Relaxed surfaces of LaCuI (C2/m)

Miller indices refer to the conventional cell with roughly a = 7.3 Å, b = 4.2 Å, c = 11.8 Å, beta = 92.9°. A slab's termination, or an adsorbate's site, needn't be the most stable one. Unless it was free, the lattice is the bulk crystal's, which may come from another functional.

A (001) slab (2 Cu, 2 I and 2 La atoms), relaxed in r2SCAN+rVV10:
6
Lattice="4.2081 0 0 2.1041 3.7786 0 0 0 23.8335" pbc="T T F"
I 2.104 1.521 7.81
La 4.208 0.203 10.004
Cu 4.208 3.114 11.881
Cu 2.104 1.795 11.953
La 4.208 0.928 13.829
I 4.208 3.388 16.023
